Relaxed structures: I4/mcm Hf2Si(101) on P42/mnm CrO2(110)

2 cells of Hf2Si(101) on 3 of CrO2(110), with [010] along [1-10]; the film is strained by +5.0% and −4.7% in the plane and +0.6% along its normal. The learned potential PET-MAD placed the film on the substrate, for up to three pairs of terminations. DFT then relaxed up to 6 Å on each side of the interface, with the rest of the substrate held and the rest of the film rigid, and the same atoms of each slab alone.

The interface (24 Cr, 24 Hf, 48 O and 12 Si atoms), relaxed in r2SCAN+rVV10:
108
Lattice="0 6.2314 0 -8.7424 0 0 0 0 38.4" pbc="T T F"
O -5.828 0 7.422
O -2.914 0 7.422
O 0 0 7.422
Cr -7.285 0 8.652
Cr -4.371 0 8.652
Cr -1.457 0 8.652
O -7.285 1.886 8.652
O -4.371 1.886 8.652
O -1.457 1.886 8.652
Cr -5.828 3.116 8.652
Cr -2.914 3.116 8.652
Cr 0 3.116 8.652
O -7.285 4.346 8.652
O -4.371 4.346 8.652
O -1.457 4.346 8.652
O -5.828 0 9.882
O -2.914 0 9.882
O 0 0 9.882
O -5.828 3.116 10.537
O -2.914 3.116 10.537
O 0 3.116 10.537
Cr -5.828 0 11.767
Cr -2.914 0 11.767
Cr 0 0 11.767
O -7.285 1.23 11.767
O -4.371 1.23 11.767
O -1.457 1.23 11.767
Cr -7.285 3.116 11.767
Cr -4.371 3.116 11.767
Cr -1.457 3.116 11.767
O -7.285 5.002 11.767
O -4.371 5.002 11.767
O -1.457 5.002 11.767
O -5.828 3.116 12.997
O -2.914 3.116 12.997
O 0 3.116 12.997
O -5.828 0 13.653
O -2.914 0 13.653
O 0 0 13.653
Cr -4.38 0.018 14.846
O -7.291 1.885 14.844
O -4.373 1.888 14.832
O -1.454 1.891 14.845
Cr -8.741 3.112 14.832
Cr -5.832 3.106 14.84
Cr -2.92 3.115 14.837
Cr -7.294 0.008 14.901
Cr -1.438 0.018 14.871
O -7.283 4.342 14.934
O -4.38 4.347 14.925
O -1.455 4.346 14.932
O -5.84 0.071 16.145
O -2.895 0.058 16.094
O 0.001 0.036 16.208
O -5.828 2.911 16.797
O -8.737 2.966 16.772
O -2.945 2.975 16.77
Cr -7.285 2.963 17.898
Cr -1.477 3.038 17.877
O -4.395 4.897 17.903
Cr -2.969 6.033 17.858
Cr -4.383 3.045 17.96
Cr -5.79 6.133 17.976
Cr -0.025 6.193 18.096
O -7.277 4.912 18.22
O -1.485 4.926 18.288
O -1.569 1.155 18.378
O -4.287 1.157 18.487
O -7.208 1.15 18.562
O -2.928 3.192 19.371
O -0.067 3.219 19.425
O -5.832 3.099 19.555
Hf -2.717 1.345 20.147
Hf -7.143 4.544 20.288
Hf -1.831 4.54 20.506
Hf -6.221 1.381 20.616
Si -4.491 5.531 20.661
Si -0.033 2.317 20.869
Hf -0.171 0.17 22.215
Hf -4.552 3.408 22.254
Si -1.839 2.524 22.518
Si -6.167 5.614 22.589
Hf -3.549 0.342 22.981
Hf -7.86 3.466 23.051
Hf -6.12 1.536 24.262
Hf -1.767 4.644 24.271
Si -3.508 2.53 24.624
Si -7.874 5.649 24.648
Hf -0.848 1.547 24.943
Hf -5.212 4.669 24.997
Hf -3.45 0.343 26.286
Hf -7.821 3.459 26.286
Si -5.181 2.489 26.682
Si -0.81 5.605 26.682
Hf -6.914 0.341 27.046
Hf -2.543 3.457 27.046
Hf -0.771 1.548 28.366
Hf -5.142 4.664 28.366
Si -6.852 2.517 28.674
Si -2.481 5.633 28.674
Hf -4.216 1.541 29.128
Hf -8.587 4.657 29.128
Hf -6.729 0.351 30.311
Hf -2.357 3.467 30.311
Si -8.531 2.447 30.859
Si -4.16 5.562 30.859
Hf -1.543 0.363 30.99
Hf -5.914 3.479 30.99

The strained slab of I4/mcm Hf2Si(101) alone (24 Hf and 12 Si atoms), relaxed in r2SCAN+rVV10:
36
Lattice="0 6.2314 0 -8.7424 0 0 0 0 24" pbc="T T F"
Hf -2.563 1.679 6.672
Hf -6.934 4.794 6.672
Si -8.665 2.652 6.798
Si -4.293 5.767 6.798
Hf -6.089 1.667 7.342
Hf -1.718 4.782 7.342
Hf -8.636 0.462 8.523
Hf -4.265 3.577 8.523
Si -1.604 2.628 8.969
Si -5.975 5.744 8.969
Hf -3.306 0.471 9.299
Hf -7.678 3.587 9.299
Hf -5.917 1.677 10.605
Hf -1.546 4.792 10.605
Si -3.267 2.652 10.963
Si -7.638 5.768 10.963
Hf -0.637 1.675 11.368
Hf -5.008 4.791 11.368
Hf -3.225 0.461 12.631
Hf -7.596 3.576 12.631
Si -4.956 2.606 13.027
Si -0.585 5.722 13.027
Hf -6.689 0.459 13.391
Hf -2.318 3.574 13.391
Hf -0.546 1.665 14.711
Hf -4.917 4.781 14.711
Si -6.627 2.635 15.019
Si -2.255 5.75 15.019
Hf -3.991 1.659 15.473
Hf -8.362 4.774 15.473
Hf -6.504 0.469 16.656
Hf -2.132 3.584 16.656
Si -8.306 2.564 17.204
Si -3.934 5.68 17.204
Hf -1.318 0.48 17.336
Hf -5.689 3.596 17.336
